Relaxed structures: amorphous Si56La30Mg8K6 oxide

A learned potential made each cell by melting and quenching, and DFT then relaxed it at 0 K.

A cell of the glass, with its volume free (K2La12Mg3O64Si21), relaxed in r2SCAN+rVV10:
102
Lattice="11.4462 0 0 0 11.4462 0 0 0 11.4462" pbc="T T T"
Si 8.861 7.617 0.123
Mg 8.607 10.813 0.188
O 8.372 1.351 0.381
O 10.601 10.991 0.438
O 3.025 2.367 0.736
Si 2.659 9.092 0.676
O 6.052 2.55 0.808
La 6.278 5.061 0.764
O 0.911 3.776 0.954
O 7.739 6.862 0.964
O 10.184 7.811 1.051
O 1.232 8.328 1.072
O 5.245 11.247 1.393
O 2.814 5.599 1.838
O 1.197 0.403 1.95
Si 11.09 11.318 1.925
Si 11.342 8.352 2.009
O 7.94 10.277 2.036
O 3.331 9.469 2.097
O 5.277 6.722 2.19
Mg 2.729 3.603 2.264
O 9.385 3.951 2.46
Si 4.422 10.595 2.605
La 7.267 0.849 2.722
O 11.157 9.832 2.661
O 10.223 0.836 2.912
Si 3.99 6.051 2.877
La 7.085 8.392 3.085
O 4.411 4.395 3.221
O 6.943 4.57 3.232
O 3.525 0.319 3.33
O 11.364 7.386 3.324
Si 1.964 0.769 3.386
O 1.859 2.397 3.554
Si 8.543 4.742 3.571
O 8.908 6.353 3.611
O 5.406 9.937 3.669
La 10.94 2.952 3.844
O 5.803 2.243 4.025
Si 5.714 3.819 4.116
O 3.501 6.738 4.222
Si 10.02 7.344 4.291
O 9.287 8.753 4.401
O 1.247 11.386 4.542
O 8.053 0.325 4.925
O 8.902 4.178 5.036
K 2.84 9.18 5.016
La 10.448 10.848 5.038
O 6.645 7.176 5.343
O 5.653 4.443 5.597
O 10.537 6.793 5.738
O 10.852 1.905 5.84
K 4.428 1.157 6.147
O 6.686 9.804 6.109
La 3.946 6.075 6.341
Si 7.665 11.091 6.321
O 1.685 6.813 6.552
Si 6.515 8.246 6.552
O 0.18 9.045 6.711
Si 0.233 7.361 6.781
La 7.699 5.327 6.881
O 9.062 10.571 6.951
O 4.971 8.124 7.1
O 0.517 0.125 7.229
Si 0.058 1.718 7.308
O 6.874 0.591 7.422
O 1.429 2.647 7.488
O 7.644 7.804 7.648
O 2.495 9.826 7.772
Si 0.931 10.114 7.805
O 3.648 4.008 8.123
O 5.836 5.386 8.304
O 10.992 7.108 8.258
O 9.454 4.885 8.449
O 10.518 1.991 8.532
Si 2.58 2.856 8.633
La 9.278 9.159 8.778
Si 6.834 0.237 9.033
O 3.319 1.495 8.986
O 3.479 6.44 8.952
Si 4.47 5.134 9.1
La 4.062 8.888 9.115
Si 10.299 5.981 9.241
O 0.189 9.922 9.225
O 5.545 10.748 9.379
O 8.216 11.122 9.588
O 6.525 1.65 9.856
O 1.98 3.56 10.015
O 11.367 5.316 10.225
O 9.296 6.881 10.164
La 10.204 3.11 10.405
O 4.5 4.799 10.674
Mg 0.709 11.1 10.689
O 7.912 3.753 10.823
O 0.685 1.561 10.87
La 4.379 0.908 11.007
O 8.399 9.016 10.968
La 2.094 5.903 11.099
O 2.528 10.386 11.141
Si 7.255 2.327 11.199
O 3.407 7.957 11.256
Si 1.635 2.709 11.434

A cell of the glass, with its volume free (K3La11Mg3O63Si21), relaxed in r2SCAN+rVV10:
101
Lattice="11.3666 0 0 0 11.3666 0 0 0 11.3666" pbc="T T T"
La 8.315 8.49 0.117
Mg 9.255 1.003 0.317
Si 5.748 10.988 0.32
O 2.663 4.056 0.41
K 8.647 4.41 0.505
La 0.343 6.926 0.6
Mg 3.66 8.535 0.6
O 0.542 10.525 0.643
O 5.852 3.476 0.73
O 10.902 1.541 1.137
O 6.766 10.131 1.219
O 5.375 0.989 1.263
O 7.972 1.866 1.327
Si 6.479 2.192 1.55
O 2.001 1.175 1.595
O 0.16 4.607 1.61
Si 0.568 0.434 1.681
O 9.752 7.022 1.821
La 3.507 2.689 2.008
O 7.24 7.503 2.012
O 9.374 9.853 2.188
O 4.226 8.181 2.363
K 5.44 5.804 2.745
Si 8.507 6.907 2.834
O 6.172 2.76 3.068
Si 0.548 4.893 3.132
O 8.277 5.289 3.148
O 0.123 11.235 3.148
O 1.206 6.41 3.222
Si 10.447 9.95 3.399
O 0.049 8.636 3.48
La 7.35 9.794 3.512
O 1.763 3.895 3.65
Si 4.083 8.666 3.878
O 10.685 4.648 4.144
O 8.644 2.955 4.196
O 8.532 7.701 4.235
O 7.139 0.698 4.347
Si 1.15 7.73 4.264
O 2.507 8.607 4.278
O 4.83 10.058 4.269
Si 7.149 2.314 4.361
Si 9.073 4.536 4.381
O 3.53 2.355 4.552
O 4.827 7.506 4.84
O 9.618 10.143 4.77
Si 2.48 3.445 5.067
K 10.338 1.22 5.323
La 5.033 0.68 5.711
O 6.398 2.813 5.687
O 0.713 7.285 5.728
O 3.088 4.772 5.785
O 8.718 5.121 5.802
O 1.391 2.878 6.132
La 9.785 7.904 6.286
Si 4.923 7.521 6.469
O 5.077 5.927 6.935
O 6.232 8.343 6.935
O 1.077 0.633 7.217
O 3.695 8.183 7.244
Si 3.765 4.982 7.264
O 6.251 11.064 7.347
O 0.103 9.509 7.369
La 7.195 4.441 7.459
Si 1.159 2.202 7.581
O 8.728 2.177 7.653
O 4.435 3.538 7.682
O 4.018 0.932 7.914
O 7.882 6.658 7.948
O 8.531 9.205 7.873
O 10.757 6.67 8.103
Si 0.918 10.645 8.138
O 11.215 2.804 8.247
La 1.53 7.66 8.213
Si 7.329 8.134 8.176
O 2.805 5.54 8.407
La 8.038 0.053 8.606
Si 3.86 2.326 8.648
Si 9.662 2.877 8.749
O 2.289 9.996 8.681
O 2.228 2.568 8.771
O 9.372 4.485 8.81
La 4.665 10.059 8.799
Si 10.184 5.832 9.341
O 0.127 11.237 9.461
O 6.935 3.426 9.604
O 6.639 8.585 9.574
O 4.479 2.545 10.113
O 9.66 2.245 10.218
O 0.147 5.257 10.185
O 6.41 0.095 10.284
O 5.064 5.206 10.304
Si 5.625 3.731 10.449
Mg 3.198 5.521 10.446
O 11.187 8.654 10.396
O 9.336 6.577 10.489
Si 11.018 10.219 10.659
O 9.428 10.623 10.8
O 2.545 7.294 10.988
La 0.698 3.117 11.083
O 4.404 10.164 11.265

A cell of the glass, with its volume free (K2La10Mg3O61Si21), relaxed in r2SCAN+rVV10:
97
Lattice="11.2091 0 0 0 11.2091 0 0 0 11.2091" pbc="T T T"
O 9.514 9.135 0.249
O 9.835 2.703 0.345
O 2.742 1.968 0.638
O 1.095 6.189 0.588
Si 2.674 6.06 0.767
O 1.873 9.861 0.758
O 4.539 10.55 0.782
La 10.521 4.932 0.937
La 7.499 1.663 1.043
O 6.933 9.45 1.057
Si 7.149 5.973 1.227
O 5.535 2.923 1.326
O 3.408 4.739 1.272
O 8.267 7.137 1.315
Si 8.398 8.783 1.327
O 3.276 7.388 1.506
O 5.724 6.547 1.616
O 9.124 0.263 1.84
Si 5.668 10.111 1.878
K 0.354 1.554 2.141
O 7.803 4.804 2.157
Si 4.577 7.336 2.46
O 6.147 0.188 2.686
La 3.747 2.787 2.711
O 1.349 3.833 2.768
O 4.992 8.92 2.782
Mg 1.744 10.031 2.773
O 8.916 9.08 2.859
Si 9.564 10.642 3.15
O 10.625 5.647 3.153
O 11.151 10.443 3.234
O 7.812 2.471 3.336
O 2.705 0.417 3.506
Si 7.467 4.01 3.601
Si 0.648 4.791 3.82
O 4.307 6.782 3.901
O 2.207 8.546 3.881
O 6.004 4.3 4.133
O 7.101 7.319 4.408
O 1.577 5.92 4.517
La 9.444 7.191 4.498
O 8.954 11.168 4.543
O 8.571 4.601 4.708
Mg 4.006 8.606 4.817
La 6.856 0.895 4.945
O 4.431 1.749 4.94
Si 1.55 7.516 4.915
Si 3.251 0.561 5.05
O 11.164 3.831 4.972
Mg 5.55 5.937 5.075
O 0.128 8.008 5.463
O 6.578 9.94 5.533
Si 6.831 8.364 5.622
Si 9.806 4.264 5.744
O 3.811 10.358 5.66
K 0.03 10.818 5.909
O 2.175 1.231 6.079
O 2.679 7.53 6.125
O 5.418 7.841 6.222
O 4.256 5.249 6.355
O 10.022 5.641 6.536
O 8.211 8.12 6.529
O 9.472 3.024 6.718
La 3.299 3.027 7.041
Si 3.264 6.292 7.04
O 7.381 1.91 7.587
O 2.08 5.376 7.67
O 5.073 0.819 7.755
La 5.003 9.745 7.786
Si 8.653 2.778 8.083
O 3.885 7.274 8.238
Si 8.247 8.268 8.196
O 5.268 3.364 8.323
Si 5.982 1.913 8.505
La 0.026 6.056 8.511
O 9.811 8.46 8.624
O 7.129 9.36 8.553
O 7.668 6.779 8.679
O 8.186 4.157 8.809
O 9.591 1.88 9.057
O 2.796 2.592 9.311
O 1.46 7.91 9.352
Si 8.102 5.567 9.635
Si 3.025 7.551 9.579
O 0.083 3.903 9.734
O 2.828 0.021 9.996
O 6.327 1.779 10.073
Si 10.648 2.5 10.159
O 3.761 8.886 10.177
La 11.18 9.625 10.228
O 0.587 1.288 10.314
O 9.532 5.914 10.264
Si 2.258 1.536 10.387
O 3.299 6.201 10.433
La 4.63 3.74 10.648
O 7.031 5.352 10.898
Si 3.235 10.124 11.145

A cell of the glass, with its volume free (K2La12Mg3O64Si21), relaxed in r2SCAN+rVV10:
102
Lattice="11.3472 0 0 0 11.3472 0 0 0 11.3472" pbc="T T T"
O 7.527 4.441 0.315
O 8.481 2.038 0.501
O 1.842 6.375 0.516
O 9.281 6.394 0.455
O 6.655 6.779 0.703
O 4.077 0.513 1.098
Si 7.469 3.071 1.113
Si 5.171 6.031 1.089
La 5.932 9.117 1.143
O 5.889 2.513 1.158
La 9.316 0.125 1.378
O 4.343 7.358 1.511
O 6.662 11.323 1.485
Si 5.51 1.034 1.797
Si 1.576 5.389 1.779
O 2.593 4.109 1.905
O 0.086 4.769 1.867
O 11.047 10.088 1.976
Mg 10 6.028 2.234
O 11.097 7.573 2.189
O 5.37 5.039 2.362
O 7.895 3.448 2.718
O 7.905 9.068 2.68
O 10.3 2.174 2.852
Si 0.243 8.91 2.95
Mg 0.608 3.137 3.014
O 1.87 6.31 3.121
O 1.854 9.037 3.073
O 4.971 9.754 3.283
O 5.095 1.274 3.358
O 8.214 0.874 3.513
Mg 6.972 5.249 3.537
Si 8.882 2.335 3.563
O 8.652 6.445 3.572
La 4.127 3.55 3.744
O 6.275 7.178 3.664
Si 7.756 7.821 3.696
La 2.997 10.877 3.731
O 1.999 1.878 3.86
La 3.973 7.569 3.921
O 10.88 8.933 4.437
O 0.717 4.403 4.581
Si 1.513 5.773 4.642
La 6.705 10.819 4.598
O 8.888 2.918 5.077
O 6.081 4.409 5.081
O 3.052 5.61 5.174
O 7.807 8.545 5.23
Si 2.128 1.804 5.501
O 3.18 9.129 5.467
O 0.77 6.91 5.575
O 2.92 0.471 5.923
O 3.231 2.949 5.87
Si 11.155 8.237 5.886
K 10.038 5.037 6.125
O 0.653 1.837 6.178
O 7.123 1.276 6.33
Si 8.272 2.378 6.518
O 7.482 6.194 6.457
O 9.772 7.521 6.476
O 5.245 10.401 6.499
Si 6.544 4.829 6.583
Si 8.163 7.659 6.576
Si 4.094 9.262 6.797
O 0.205 9.32 6.969
O 4.718 7.815 7.13
O 7.619 3.722 7.186
O 9.671 2.036 7.375
La 2.793 4.626 7.431
Si 11.297 2.427 7.521
La 4.784 1.144 7.62
O 5.32 5.041 7.596
O 0.342 3.933 7.773
O 7.659 8.323 7.943
O 3.281 9.793 8.175
La 10.552 10.654 8.535
O 8.216 10.804 8.456
O 3.586 2.832 8.598
O 0.459 1.45 8.755
La 5.56 6.931 9.085
Si 7.807 9.44 9.196
Si 2.624 9.205 9.552
O 2.483 5.047 9.665
O 7.646 6.127 9.654
O 2.934 7.585 9.694
O 0.382 6.706 9.771
O 1.083 9.515 9.81
O 4.823 0.777 9.944
O 6.48 9.125 10.067
O 9.161 9.187 10.123
K 10.403 4.327 10.241
Si 1.875 6.403 10.222
Si 0.776 1.391 10.426
O 2.272 0.7 10.543
La 3.467 3.27 10.817
O 3.592 9.822 10.783
Si 3.729 0.096 10.867
O 10.918 0.429 10.879
O 1.045 2.829 11.039
O 4.74 5.325 11.065
Si 7.851 5.971 11.212
La 10.892 8.228 11.28

A cell of the glass, with its volume free (K2La12Mg3O64Si21), relaxed in r2SCAN+rVV10:
102
Lattice="11.3497 0 0 0 11.3497 0 0 0 11.3497" pbc="T T T"
La 7.49 1.924 0.046
O 6.979 5.608 0.047
Si 10.357 10.351 0.323
O 8.878 3.712 0.388
Si 8.523 5.263 0.534
O 5.673 7.861 0.494
O 1.098 6.168 0.58
Si 5.593 6.237 0.633
O 6.073 0.191 0.694
O 9.362 9.155 0.699
La 2.805 7.486 0.837
O 3.236 0.5 1.286
La 10.686 7.216 1.497
Mg 6.065 9.759 1.604
O 10.943 11.248 1.554
O 1.651 9.388 2.037
O 6.52 3.243 2.119
O 8.875 5.636 2.089
Si 2.819 10.518 2.125
K 1.631 3.689 2.168
O 5.409 5.808 2.204
O 4.218 9.694 2.411
O 8.692 0.769 2.543
O 10.656 2.452 2.617
Si 10.393 0.878 2.747
La 4.835 1.412 2.731
O 7.252 8.691 2.694
Si 5.626 4.38 3.02
O 4.221 3.624 3.222
O 1.178 6.777 3.19
La 8.69 3.574 3.286
O 6.333 11.117 3.413
O 9.916 8.278 3.543
O 2.274 11.321 3.538
Si 7.828 0.182 3.854
Si 8.372 8.643 3.871
O 10.822 0.228 4.142
La 0.55 9.582 4.227
O 6.58 4.656 4.301
La 5.372 8.892 4.47
O 8.458 10.192 4.495
Si 1.006 6.282 4.665
O 7.793 1.5 4.794
Si 2.561 0.766 4.947
O 11.296 5.045 4.874
O 3.024 8.428 4.927
O 4.177 0.694 5.039
O 7.612 7.749 5.008
O 2.035 2.258 5.128
O 2.376 5.866 5.507
O 0.409 7.505 5.596
O 8.981 4.056 5.692
O 4.861 6.849 5.871
Si 3.301 7.231 5.969
O 1.843 11.098 6.06
Si 10.313 4.805 6.197
La 6.993 5.961 6.348
O 5.681 9.818 6.599
Mg 5.035 0.283 6.69
O 9.712 6.31 6.658
O 10.27 9.099 6.766
La 2.147 3.68 6.926
Si 10.763 7.558 6.888
La 8.253 2.102 6.955
O 11.151 4.036 7.307
O 8.017 10.408 7.409
O 6.023 1.684 7.488
O 2.808 7.601 7.464
Si 2.121 11.264 7.671
Si 6.677 9.459 7.828
O 6.907 4 7.898
Si 9.498 9.983 7.931
O 3.679 0.039 8.009
O 7.079 7.884 7.999
O 1.535 1.444 8.056
O 4.233 3.702 8.13
O 10.216 0.117 8.177
O 0.249 7.115 8.167
Si 5.691 3.018 8.401
O 1.447 10.018 8.455
Si 1.823 7.034 8.629
O 2.175 5.484 8.851
O 9.45 9.085 9.222
O 8.693 1.972 9.264
O 6.231 9.972 9.31
Si 9.947 1.023 9.525
Si 1.463 1.668 9.729
Mg 3.486 4.444 9.887
O 1.865 8.001 9.912
O 11.22 1.906 9.974
O 5.685 2.502 9.968
K 11.161 4.665 9.989
Si 1.713 9.765 10.105
O 2.299 2.92 10.202
La 4.488 0.065 10.341
O 1.926 0.238 10.278
La 7.792 8.105 10.381
O 9.492 0.112 10.794
O 0.284 9.717 10.911
O 9.356 6.322 10.978
O 3.121 9.634 10.981
O 4.305 5.674 11.175

A cell of the glass, with its volume free (K3La11Mg3O63Si21), relaxed in r2SCAN+rVV10:
101
Lattice="11.244 0 0 0 11.244 0 0 0 11.244" pbc="T T T"
O 3.282 2.862 0.102
Si 10.177 0.825 0.419
O 1.961 8.225 0.514
O 10.438 6.36 0.733
O 6.544 7.029 0.734
Si 2.713 4.12 0.877
K 8.452 4.621 1.138
Mg 3.193 6.774 1.075
La 3.762 9.692 1.125
Si 5.509 1.484 1.34
O 10.094 2.223 1.287
O 10.985 11.018 1.316
La 11.196 8.632 1.509
O 1.327 3.722 1.618
La 1.769 1.325 1.683
O 8.665 9.299 1.725
O 4.146 0.743 1.752
O 5.739 2.997 1.928
O 6.687 0.534 2.04
O 3.697 4.694 2.154
Si 6.014 6.999 2.314
O 4.521 7.592 2.317
O 1.947 9.951 2.824
Si 9.975 2.355 2.936
Si 5.086 4.131 2.893
O 6.067 5.44 2.852
O 7.077 7.821 3.24
Si 8.262 8.937 3.207
O 0.518 6.927 3.274
O 9.792 3.88 3.4
Si 7.344 0.576 3.528
O 8.707 1.445 3.477
O 0.114 1.816 3.539
O 2.645 2.306 3.685
La 0.881 4.415 3.867
O 9.649 8.464 4.001
O 7.74 10.289 4.042
O 5.057 3.516 4.404
Si 2.058 9.733 4.407
Si 11.036 7.66 4.492
O 6.292 1.198 4.588
O 3.477 9.119 4.889
Si 2.484 1.511 5.029
O 0.767 8.892 5.022
O 1.946 11.209 5.122
K 10.528 0.033 5.191
Si 5.348 2.247 5.452
O 2.237 5.163 5.517
O 10.641 6.534 5.586
K 8.306 3.516 5.719
O 3.95 1.35 5.798
O 1.506 2.251 6.09
O 7.967 6.231 6.08
Si 4.1 8.698 6.347
O 5.699 8.777 6.442
O 8.595 0.835 6.634
O 3.764 7.128 6.606
Si 9.407 6.595 6.687
Si 2.991 5.657 6.824
O 5.93 2.639 6.851
La 7.689 10.107 6.968
O 4.334 4.848 7.259
O 9.394 8.096 7.281
Mg 3.416 0.177 7.502
La 6.156 6.4 7.463
O 3.348 9.514 7.533
Si 1.283 2.26 7.704
O 9.769 5.365 7.749
O 11.036 2.701 7.988
O 2.036 5.963 8.109
O 1.608 0.716 8.272
O 7.384 4.338 8.405
O 2.323 3.219 8.464
La 8.959 1.526 8.726
O 9.103 10.365 8.746
Mg 10.347 8.917 8.77
O 6.793 0.146 8.946
O 4.326 0.984 8.944
La 4.749 3.406 9.024
Si 8.763 4.863 8.998
O 0.765 9.764 9.248
La 2.318 7.934 9.373
O 6.514 7.913 9.403
La 0.652 4.575 9.531
O 0.009 6.925 9.487
Si 1.18 11.239 9.75
Si 5.497 0.408 9.865
O 9.573 3.801 9.89
O 5.457 5.551 9.894
O 8.666 6.217 9.934
O 11.227 1.022 10.332
Si 5.721 7.014 10.504
Si 10.007 6.931 10.566
O 9.761 8.528 10.653
La 7.76 9.731 10.728
O 4.266 7.68 10.827
O 5.327 10.349 10.8
O 2.299 11.106 10.887
O 8.739 0.594 11.048
O 5.831 1.634 10.97
O 2.445 5.399 11.167
